Relaxed structures from a DFT study of a Si dangling bond (backed by two O and one Si) near the interface of SiO2 on Si(001) (model 2)

They can include metastable forms and reference structures, such as a clean host or a free molecule. Learned potentials proposed many of the starting structures, and made any amorphous part.

A reaction's end (H8O84Si167), relaxed in r2SCAN:
259
Lattice="12.1738 0 0 0 12.1738 0 0.0833 -0.0539 29.9199" pbc="T T T"
H 12.126 8.179 0.057
Si 9.072 6.95 0.213
Si 7.023 10.752 0.541
O 7.858 7.946 0.649
Si 4.105 5.249 0.67
Si 0.934 0.406 0.814
O 8.593 5.588 0.946
H 3.526 1.233 1.128
Si 10.056 3.011 1.088
O 3.862 6.801 1.055
Si 11.168 7.755 1.093
O 2.045 11.422 1.142
Si 4.911 1.763 1.23
Si 0.021 4.096 1.218
Si 10.908 11.643 1.256
Si 7.317 8.843 1.934
O 2.986 9.1 1.885
Si 6.146 0.054 2.216
Si 8.732 4.59 2.237
Si 1.133 2.333 2.294
Si 4.734 3.763 2.376
Si 3.54 7.65 2.414
Si 9.92 1.15 2.479
Si 12.055 6.066 2.463
Si 10.995 9.655 2.464
Si 2.513 10.565 2.454
Si 6.738 4.271 3.538
Si 5.59 7.998 3.502
Si 7.93 0.66 3.636
Si 9.032 9.186 3.617
Si 4.353 11.496 3.616
Si 2.954 3.004 3.681
Si 1.796 6.674 3.703
Si 10.275 5.456 3.823
Si 0.636 10.222 3.828
Si 11.647 1.811 3.872
Si 6.13 6.126 4.896
Si 3.677 1.163 4.975
Si 7.308 2.476 4.991
Si 9.639 7.349 5.043
Si 4.94 9.712 5.014
Si 8.492 10.991 5.016
Si 2.391 4.837 5.052
Si 0.048 12.106 5.128
Si 10.974 3.653 5.157
Si 1.222 8.429 5.167
Si 5.487 1.828 6.35
Si 4.292 5.478 6.307
Si 1.894 0.561 6.417
Si 9.113 3.032 6.425
Si 7.857 6.703 6.404
Si 11.501 7.886 6.431
Si 3.104 9.091 6.402
Si 6.705 10.358 6.403
Si 10.335 11.538 6.402
Si 0.618 4.269 6.486
Si 6.096 0.01 7.738
Si 4.883 3.658 7.715
Si 3.681 7.27 7.745
Si 9.739 1.191 7.76
Si 1.252 2.397 7.77
Si 8.502 4.872 7.763
Si 12.143 6.088 7.816
Si 7.281 8.53 7.768
Si 10.938 9.727 7.78
Si 2.484 10.918 7.773
Si 7.922 0.583 9.11
Si 11.585 1.776 9.116
Si 3.069 3.037 9.114
Si 6.691 4.247 9.123
Si 1.834 6.713 9.12
Si 5.466 7.915 9.131
Si 9.11 9.119 9.125
Si 0.622 10.331 9.112
Si 4.293 11.57 9.12
Si 10.32 5.46 9.153
Si 3.67 1.203 10.491
Si 7.291 2.389 10.465
Si 10.946 3.597 10.461
Si 2.443 4.872 10.455
Si 6.104 6.097 10.473
Si 9.728 7.316 10.49
Si 1.227 8.533 10.504
Si 4.872 9.755 10.489
Si 8.528 10.945 10.49
Si 12.197 12.133 10.508
Si 9.12 2.96 11.812
Si 0.602 4.247 11.786
Si 4.278 5.479 11.811
Si 6.698 10.367 11.841
Si 1.86 0.566 11.872
Si 5.486 1.791 11.866
Si 7.914 6.728 11.851
Si 11.547 7.938 11.853
Si 3.046 9.185 11.863
Si 10.366 11.503 11.869
Si 1.249 2.44 13.139
Si 8.505 4.823 13.093
Si 12.125 6.067 13.127
Si 3.694 7.332 13.133
Si 9.716 1.136 13.209
Si 4.905 3.657 13.174
Si 7.355 8.599 13.217
Si 10.982 9.721 13.321
Si 2.432 10.945 13.344
Si 6.036 12.126 13.261
Si 1.809 6.731 14.367
Si 11.6 1.795 14.454
Si 3.083 3.037 14.498
Si 6.743 4.264 14.527
Si 10.275 5.425 14.467
Si 5.521 7.957 14.505
Si 7.873 0.518 14.592
Si 9.138 9.164 14.703
Si 4.267 11.5 14.745
Si 0.602 10.35 14.762
Si 2.543 4.979 15.69
Si 10.973 3.6 15.784
Si 6.357 6.201 15.811
Si 7.4 2.439 15.851
Si 9.408 7.113 15.872
Si 12.15 0.144 16.022
Si 3.664 1.281 15.958
Si 1.171 8.347 15.951
Si 4.86 9.568 16.107
Si 8.488 10.986 16.15
O 7.872 6.652 16.433
Si 0.611 4.488 16.958
Si 4.226 6.032 17.024
Si 11.505 7.298 17.111
Si 5.563 1.979 17.193
Si 9.349 2.601 17.187
Si 10.099 0.27 17.253
Si 1.794 0.915 17.347
Si 3.212 8.222 17.281
Si 6.75 9.954 17.529
O 12.128 5.863 17.605
O 5.311 3.324 18.074
O 6.015 0.837 18.248
H 2.162 11.957 18.235
Si 1.462 3.005 18.52
O 11.385 8.141 18.491
O 9.125 3.375 18.643
Si 4.274 4.402 18.694
O 2.989 8.529 18.885
O 2.893 3.614 19.044
Si 6.012 11.595 19.017
O 9.868 10.15 19.193
O 8.88 7.787 19.316
Si 7.338 8.379 19.301
Si 10.465 11.641 19.411
O 6.27 7.154 19.515
Si 10.257 8.628 19.517
O 4.517 11.356 19.611
O 0.479 2.922 19.807
O 12.037 11.652 19.863
O 4.905 4.941 20.082
Si 8.892 3.21 20.243
O 7.039 11.696 20.273
O 7.878 1.982 20.498
Si 2.928 8.323 20.492
H 7.236 9.229 20.499
Si 5.387 6.374 20.65
O 9.627 0.067 20.665
O 2.308 0.021 20.786
O 1.432 7.896 20.934
Si 8.097 0.471 21.031
O 10.304 2.883 20.956
O 8.235 4.502 20.975
O 4.056 7.252 20.975
O 10.957 8.617 20.962
Si 3.637 11.268 20.961
Si 11.886 2.735 21.208
O 3.224 9.733 21.209
Si 0.735 12.082 21.173
Si 12.187 7.88 21.714
O 0.142 1.284 21.772
O 11.72 6.337 21.797
O 6.305 6.001 21.942
H 5.901 9.338 22.137
O 4.532 11.739 22.213
O 0.118 3.819 22.318
Si 7.334 4.789 22.306
O 0.654 10.951 22.298
H 7.911 0.361 22.48
H 5.817 8.851 22.689
O 6.582 3.414 22.751
Si 12.012 5.265 22.956
O 0.099 8.602 23.173
O 8.247 5.223 23.58
Si 12.217 10.178 23.561
O 1.157 5.773 23.717
Si 4.588 0.005 23.762
O 4.96 1.57 23.761
O 10.709 10.73 23.788
O 10.816 5.298 24.026
Si 6.112 2.636 24.095
O 3.133 11.901 24.417
Si 9.422 4.785 24.613
O 5.699 11.379 24.607
O 9.546 3.17 24.721
O 7.331 1.841 24.826
O 8.199 10.645 24.769
O 0.964 10.458 24.872
O 3.245 5.216 25.02
O 5.618 6.354 24.976
O 6.333 8.873 25.003
Si 9.723 11.09 25.021
O 5.497 3.74 25.092
O 9.671 0.533 25.224
Si 1.659 5.398 25.191
Si 8.836 1.908 25.435
Si 6.723 10.398 25.356
Si 4.751 5.094 25.508
Si 2.383 10.958 25.487
O 0.982 3.972 25.611
Si 6.049 7.592 25.923
O 3.318 9.695 25.881
O 9.194 5.449 26.075
O 1.285 6.619 26.195
O 10.297 10.174 26.223
O 2.921 2.446 26.556
O 0.456 1.549 26.813
Si 1.385 2.902 26.768
O 7.376 7.233 26.77
O 2.143 11.737 26.881
O 8.77 2.226 27.017
O 4.848 7.896 26.96
O 6.667 10.568 26.985
O 4.737 5.157 27.125
H 3.631 2.638 27.179
Si 8.284 6.006 27.292
Si 3.724 8.994 27.294
O 12.008 8.495 27.491
Si 1.086 7.428 27.586
Si 11.12 9.868 27.568
Si 0.9 0.222 27.667
O 7.313 4.792 27.778
O 11.998 11.204 27.848
O 2.413 8.302 27.935
O 5.423 2.914 28.088
O 1.149 3.682 28.148
Si 5.774 4.503 28.163
O 5.479 0.297 28.279
O 4.41 10.056 28.321
Si 5.822 10.874 28.363
O 9.284 0.15 28.493
Si 8.873 1.717 28.531
O 9.172 6.567 28.53
O 0.916 6.272 28.728
O 9.998 9.781 28.76
Si 5.856 1.674 29.051
O 1.273 0.735 29.162
O 7.453 1.811 29.292
Si 1.31 4.783 29.298
O 9.87 2.649 29.397
O 5.494 5.124 29.619
Si 9.389 11.091 29.582
O 2.881 4.721 29.753

A reaction's end (H8O84Si167), relaxed in r2SCAN:
259
Lattice="12.1738 0 0 0 12.1738 0 0.0833 -0.0539 29.9199" pbc="T T T"
H 12.125 8.179 0.057
Si 9.071 6.95 0.213
Si 7.022 10.752 0.541
O 7.857 7.946 0.649
Si 4.104 5.249 0.67
Si 0.933 0.406 0.814
O 8.592 5.589 0.946
H 3.525 1.233 1.128
Si 10.054 3.011 1.088
O 3.861 6.801 1.056
Si 11.166 7.755 1.093
O 2.043 11.422 1.142
Si 4.91 1.763 1.23
Si 0.02 4.096 1.218
Si 10.907 11.643 1.256
Si 7.316 8.843 1.934
O 2.985 9.1 1.885
Si 6.145 0.054 2.216
Si 8.731 4.591 2.237
Si 1.131 2.334 2.294
Si 4.733 3.763 2.376
Si 3.539 7.65 2.414
Si 9.918 1.151 2.479
Si 12.054 6.066 2.463
Si 10.993 9.656 2.464
Si 2.512 10.565 2.454
Si 6.736 4.271 3.538
Si 5.588 7.998 3.502
Si 7.929 0.661 3.636
Si 9.03 9.186 3.617
Si 4.351 11.496 3.616
Si 2.953 3.004 3.681
Si 1.795 6.674 3.703
Si 10.274 5.456 3.823
Si 0.635 10.222 3.828
Si 11.645 1.811 3.872
Si 6.129 6.127 4.897
Si 3.675 1.163 4.975
Si 7.307 2.476 4.991
Si 9.637 7.349 5.043
Si 4.938 9.712 5.014
Si 8.491 10.991 5.016
Si 2.39 4.838 5.052
Si 0.047 12.106 5.128
Si 10.972 3.653 5.157
Si 1.221 8.429 5.167
Si 5.485 1.828 6.35
Si 4.29 5.478 6.307
Si 1.893 0.562 6.417
Si 9.111 3.033 6.425
Si 7.856 6.703 6.404
Si 11.5 7.886 6.431
Si 3.103 9.091 6.402
Si 6.703 10.358 6.403
Si 10.334 11.538 6.402
Si 0.616 4.269 6.486
Si 6.095 0.01 7.738
Si 4.882 3.658 7.715
Si 3.679 7.27 7.745
Si 9.738 1.192 7.76
Si 1.25 2.397 7.77
Si 8.501 4.872 7.763
Si 12.141 6.088 7.816
Si 7.279 8.53 7.768
Si 10.937 9.727 7.78
Si 2.483 10.918 7.773
Si 7.92 0.583 9.11
Si 11.584 1.776 9.116
Si 3.067 3.037 9.114
Si 6.689 4.248 9.123
Si 1.832 6.713 9.12
Si 5.465 7.915 9.131
Si 9.108 9.119 9.125
Si 0.621 10.331 9.112
Si 4.292 11.57 9.12
Si 10.318 5.46 9.153
Si 3.668 1.204 10.491
Si 7.289 2.389 10.465
Si 10.944 3.597 10.461
Si 2.442 4.872 10.455
Si 6.102 6.097 10.473
Si 9.727 7.316 10.49
Si 1.225 8.533 10.505
Si 4.87 9.756 10.49
Si 8.527 10.945 10.49
Si 12.195 12.133 10.508
Si 9.118 2.96 11.812
Si 0.6 4.247 11.786
Si 4.276 5.479 11.811
Si 6.696 10.367 11.841
Si 1.859 0.567 11.872
Si 5.484 1.791 11.866
Si 7.912 6.728 11.851
Si 11.545 7.938 11.853
Si 3.044 9.185 11.863
Si 10.364 11.504 11.869
Si 1.247 2.44 13.139
Si 8.503 4.823 13.093
Si 12.123 6.067 13.127
Si 3.692 7.332 13.133
Si 9.714 1.136 13.209
Si 4.903 3.657 13.174
Si 7.353 8.599 13.217
Si 10.98 9.722 13.321
Si 2.43 10.945 13.344
Si 6.034 12.126 13.261
Si 1.807 6.731 14.367
Si 11.598 1.795 14.454
Si 3.081 3.038 14.498
Si 6.742 4.264 14.527
Si 10.273 5.426 14.467
Si 5.519 7.957 14.506
Si 7.872 0.518 14.592
Si 9.136 9.164 14.703
Si 4.265 11.501 14.745
Si 0.6 10.35 14.762
Si 2.541 4.98 15.691
Si 10.971 3.6 15.784
Si 6.355 6.201 15.811
Si 7.398 2.439 15.851
Si 9.406 7.114 15.872
Si 12.148 0.144 16.022
Si 3.662 1.281 15.958
Si 1.169 8.347 15.951
Si 4.858 9.568 16.107
Si 8.486 10.986 16.15
O 7.87 6.652 16.433
Si 0.609 4.488 16.958
Si 4.224 6.032 17.024
Si 11.503 7.298 17.112
Si 5.561 1.979 17.192
Si 9.348 2.601 17.187
Si 10.097 0.27 17.253
Si 1.792 0.915 17.347
Si 3.21 8.222 17.281
Si 6.748 9.954 17.529
O 12.125 5.863 17.605
O 5.309 3.324 18.074
O 6.014 0.836 18.248
H 2.159 11.956 18.234
Si 1.459 3.004 18.52
O 11.383 8.141 18.491
O 9.124 3.376 18.643
Si 4.271 4.402 18.694
O 2.987 8.53 18.885
O 2.89 3.613 19.044
Si 6.01 11.595 19.016
O 9.866 10.151 19.194
O 8.877 7.787 19.318
Si 7.334 8.378 19.302
Si 10.463 11.641 19.412
O 6.268 7.151 19.513
Si 10.255 8.629 19.517
O 4.515 11.357 19.611
O 0.476 2.921 19.807
O 12.034 11.652 19.864
O 4.902 4.94 20.082
Si 8.891 3.21 20.242
O 7.037 11.696 20.273
O 7.876 1.982 20.496
Si 2.926 8.323 20.492
H 7.228 9.226 20.502
Si 5.385 6.374 20.649
O 9.624 0.068 20.665
O 2.306 0.021 20.786
O 1.43 7.897 20.934
Si 8.095 0.472 21.031
O 10.302 2.882 20.956
O 8.234 4.502 20.975
O 4.055 7.253 20.974
O 10.956 8.618 20.963
Si 3.635 11.269 20.961
Si 11.884 2.735 21.208
O 3.223 9.733 21.209
Si 0.734 12.082 21.173
Si 12.186 7.88 21.714
O 0.141 1.284 21.773
O 11.719 6.338 21.797
O 6.304 6.001 21.941
H 5.874 9.345 22.147
O 4.531 11.74 22.213
O 0.116 3.819 22.318
Si 7.333 4.789 22.306
O 0.653 10.951 22.298
H 7.907 0.364 22.48
H 5.828 8.846 22.693
O 6.581 3.414 22.751
Si 12.011 5.265 22.956
O 0.097 8.602 23.174
O 8.246 5.223 23.58
Si 12.216 10.178 23.561
O 1.156 5.773 23.717
Si 4.586 0.005 23.762
O 4.959 1.571 23.761
O 10.707 10.73 23.789
O 10.815 5.298 24.026
Si 6.111 2.636 24.095
O 3.132 11.901 24.417
Si 9.421 4.785 24.613
O 5.698 11.379 24.606
O 9.544 3.17 24.72
O 7.329 1.841 24.826
O 8.198 10.645 24.769
O 0.962 10.458 24.872
O 3.243 5.217 25.02
O 5.617 6.355 24.977
O 6.332 8.873 25.003
Si 9.722 11.09 25.021
O 5.495 3.741 25.092
O 9.67 0.533 25.223
Si 1.657 5.399 25.191
Si 8.834 1.909 25.435
Si 6.721 10.398 25.356
Si 4.75 5.095 25.508
Si 2.382 10.958 25.487
O 0.98 3.973 25.611
Si 6.048 7.592 25.923
O 3.317 9.696 25.881
O 9.192 5.45 26.075
O 1.283 6.619 26.194
O 10.296 10.174 26.223
O 2.919 2.448 26.555
O 0.455 1.549 26.814
Si 1.383 2.902 26.767
O 7.375 7.234 26.77
O 2.142 11.738 26.88
O 8.769 2.226 27.017
O 4.847 7.896 26.96
O 6.665 10.568 26.985
O 4.736 5.157 27.125
H 3.628 2.637 27.179
Si 8.282 6.006 27.292
Si 3.723 8.995 27.294
O 12.007 8.495 27.491
Si 1.085 7.428 27.586
Si 11.119 9.868 27.568
Si 0.899 0.222 27.667
O 7.312 4.793 27.778
O 11.997 11.204 27.848
O 2.411 8.302 27.935
O 5.422 2.914 28.088
O 1.148 3.682 28.148
Si 5.772 4.503 28.163
O 5.477 0.298 28.279
O 4.409 10.057 28.321
Si 5.821 10.875 28.363
O 9.283 0.15 28.493
Si 8.872 1.717 28.531
O 9.17 6.568 28.53
O 0.914 6.272 28.728
O 9.996 9.781 28.76
Si 5.855 1.674 29.052
O 1.272 0.735 29.162
O 7.452 1.811 29.292
Si 1.309 4.783 29.298
O 9.869 2.649 29.397
O 5.492 5.124 29.62
Si 9.388 11.091 29.582
O 2.88 4.721 29.753

A reaction's end (H8O84Si167), relaxed in r2SCAN:
259
Lattice="12.1738 0 0 0 12.1738 0 0.0833 -0.0539 29.9199" pbc="T T T"
H 12.119 8.18 0.053
Si 9.064 6.951 0.204
Si 7.022 10.748 0.538
Si 4.104 5.248 0.664
O 7.847 7.935 0.658
Si 0.929 0.407 0.814
O 8.599 5.577 0.925
H 3.521 1.232 1.117
Si 10.056 3.008 1.086
O 3.86 6.8 1.054
Si 11.16 7.755 1.087
O 2.04 11.422 1.139
Si 4.907 1.76 1.218
Si 0.019 4.096 1.215
Si 10.904 11.643 1.255
Si 7.311 8.842 1.937
O 2.982 9.099 1.882
Si 6.142 0.054 2.21
Si 8.729 4.591 2.227
Si 1.129 2.334 2.294
Si 4.732 3.759 2.368
Si 3.536 7.649 2.411
Si 9.916 1.15 2.478
Si 12.05 6.067 2.459
Si 10.989 9.654 2.462
Si 2.508 10.564 2.451
Si 6.734 4.272 3.531
Si 5.583 7.999 3.503
Si 7.925 0.66 3.633
Si 9.027 9.186 3.617
Si 4.348 11.495 3.612
Si 2.952 3.004 3.677
Si 1.791 6.674 3.7
Si 10.269 5.457 3.817
Si 0.631 10.221 3.825
Si 11.642 1.811 3.871
Si 6.125 6.124 4.894
Si 3.673 1.162 4.973
Si 7.304 2.477 4.988
Si 2.387 4.837 5.048
Si 9.634 7.348 5.041
Si 4.934 9.712 5.013
Si 8.487 10.992 5.014
Si 0.044 12.105 5.126
Si 10.967 3.654 5.155
Si 1.217 8.428 5.165
Si 5.483 1.828 6.348
Si 4.287 5.477 6.306
Si 1.89 0.561 6.416
Si 9.108 3.032 6.423
Si 7.852 6.701 6.402
Si 11.497 7.885 6.43
Si 3.099 9.091 6.401
Si 6.7 10.357 6.402
Si 10.331 11.537 6.401
Si 0.613 4.268 6.483
Si 6.092 0.009 7.737
Si 4.878 3.657 7.715
Si 3.676 7.269 7.744
Si 9.735 1.191 7.76
Si 1.246 2.396 7.769
Si 8.497 4.871 7.763
Si 12.138 6.087 7.816
Si 7.275 8.528 7.766
Si 10.934 9.726 7.779
Si 2.48 10.917 7.773
Si 7.917 0.581 9.11
Si 11.581 1.775 9.117
Si 3.064 3.035 9.114
Si 6.684 4.247 9.124
Si 1.829 6.711 9.12
Si 5.461 7.914 9.131
Si 9.105 9.117 9.124
Si 0.618 10.329 9.113
Si 4.289 11.569 9.12
Si 10.315 5.458 9.153
Si 3.665 1.201 10.492
Si 7.286 2.387 10.465
Si 10.941 3.596 10.463
Si 2.439 4.871 10.456
Si 6.096 6.096 10.476
Si 9.723 7.314 10.49
Si 1.222 8.532 10.505
Si 4.867 9.754 10.491
Si 8.524 10.942 10.49
Si 12.192 12.13 10.509
Si 9.115 2.957 11.814
Si 0.598 4.246 11.788
Si 4.27 5.479 11.816
Si 6.694 10.364 11.843
Si 1.856 0.562 11.874
Si 5.482 1.788 11.867
Si 7.908 6.727 11.852
Si 11.542 7.935 11.853
Si 3.041 9.183 11.866
Si 10.361 11.5 11.87
Si 1.246 2.437 13.139
Si 8.498 4.821 13.092
Si 12.121 6.067 13.13
Si 3.685 7.332 13.14
Si 9.709 1.131 13.211
Si 4.9 3.654 13.175
Si 7.349 8.596 13.22
Si 10.977 9.717 13.323
Si 2.428 10.941 13.349
Si 6.032 12.123 13.264
Si 1.799 6.733 14.379
Si 11.596 1.79 14.451
Si 3.08 3.033 14.5
Si 6.738 4.263 14.528
Si 10.269 5.423 14.465
Si 5.515 7.954 14.511
Si 7.868 0.513 14.599
Si 9.134 9.161 14.706
Si 0.596 10.342 14.767
Si 4.265 11.497 14.75
Si 2.54 4.976 15.691
Si 10.968 3.596 15.777
Si 6.35 6.197 15.816
Si 7.397 2.44 15.852
Si 9.4 7.107 15.872
Si 12.146 0.139 16.019
Si 3.664 1.278 15.962
Si 1.156 8.343 15.973
Si 4.857 9.564 16.116
Si 8.486 10.98 16.16
O 7.865 6.648 16.437
Si 0.607 4.477 16.95
Si 4.219 6.026 17.031
Si 11.484 7.282 17.13
Si 5.563 1.981 17.198
Si 9.348 2.601 17.186
Si 10.098 0.273 17.253
Si 1.792 0.902 17.344
Si 3.209 8.218 17.291
Si 6.746 9.948 17.544
O 12.121 5.847 17.602
O 5.309 3.323 18.085
O 6.029 0.84 18.249
H 2.159 11.944 18.233
Si 1.452 2.989 18.509
O 11.334 8.081 18.53
O 9.132 3.373 18.645
Si 4.261 4.392 18.701
O 3.003 8.53 18.896
O 2.882 3.597 19.037
Si 6.02 11.6 19.019
O 9.895 10.162 19.179
O 8.834 7.84 19.431
Si 7.278 8.381 19.352
Si 10.482 11.653 19.412
O 6.257 7.105 19.492
Si 10.241 8.642 19.554
O 4.526 11.374 19.619
O 0.465 2.908 19.793
O 12.054 11.672 19.866
O 4.867 4.927 20.102
Si 8.897 3.206 20.244
O 7.06 11.69 20.265
O 7.884 1.976 20.497
Si 2.944 8.331 20.505
H 7.046 9.195 20.566
O 9.642 0.066 20.67
Si 5.378 6.356 20.652
O 2.323 0.028 20.803
O 1.447 7.91 20.947
Si 8.11 0.467 21.032
O 10.305 2.879 20.964
O 8.239 4.498 20.974
O 4.076 7.267 20.995
O 10.979 8.664 20.983
Si 3.653 11.276 20.972
Si 11.888 2.738 21.205
O 3.248 9.739 21.22
Si 0.748 12.093 21.181
Si 12.2 7.901 21.724
O 0.157 1.296 21.783
O 11.718 6.363 21.793
O 6.308 5.994 21.938
O 4.554 11.735 22.224
O 0.127 3.841 22.294
Si 7.334 4.781 22.304
O 0.658 10.958 22.302
H 7.919 0.355 22.479
O 6.574 3.407 22.738
H 9.047 8.246 22.809
Si 12.009 5.279 22.943
H 8.385 8.089 23.109
O 0.113 8.612 23.189
O 8.235 5.203 23.588
Si 12.219 10.19 23.567
O 1.15 5.784 23.713
Si 4.589 0.014 23.77
O 4.954 1.58 23.766
O 10.708 10.736 23.787
O 10.808 5.299 24.006
Si 6.112 2.641 24.092
O 3.131 11.91 24.415
Si 9.424 4.782 24.611
O 5.699 11.398 24.624
O 9.559 3.169 24.727
O 7.335 1.849 24.817
O 8.197 10.652 24.77
O 0.958 10.479 24.881
O 3.238 5.208 25.008
O 5.603 6.359 24.955
O 6.32 8.881 24.951
Si 9.722 11.092 25.021
O 5.503 3.749 25.087
O 9.672 0.534 25.227
Si 1.653 5.399 25.184
Si 6.72 10.396 25.347
Si 8.837 1.91 25.435
Si 4.745 5.098 25.498
Si 2.382 10.972 25.491
O 0.972 3.975 25.602
Si 6.046 7.604 25.884
O 3.313 9.706 25.878
O 9.203 5.454 26.071
O 1.285 6.617 26.192
O 10.298 10.172 26.22
O 2.915 2.454 26.546
O 7.381 7.247 26.721
O 0.451 1.553 26.811
Si 1.378 2.907 26.76
O 4.857 7.911 26.936
O 2.148 11.75 26.885
O 8.763 2.227 27.017
O 6.665 10.539 26.979
O 4.727 5.162 27.115
H 3.624 2.643 27.17
Si 8.278 6.023 27.271
Si 3.728 8.999 27.285
O 12.015 8.499 27.489
Si 1.09 7.429 27.583
Si 11.122 9.87 27.565
Si 0.897 0.228 27.668
O 7.304 4.813 27.758
O 11.998 11.207 27.845
O 2.422 8.297 27.928
O 5.429 2.917 28.077
O 1.145 3.689 28.14
Si 5.769 4.51 28.15
O 5.499 0.296 28.263
O 4.409 10.058 28.318
Si 5.826 10.869 28.356
O 9.277 0.148 28.49
Si 8.871 1.717 28.53
O 9.153 6.589 28.517
O 0.916 6.276 28.727
O 10 9.782 28.757
Si 5.859 1.675 29.04
O 1.266 0.741 29.163
O 7.453 1.819 29.295
Si 1.308 4.785 29.294
O 9.874 2.644 29.394
O 5.489 5.126 29.609
Si 9.387 11.09 29.579
O 2.879 4.72 29.748
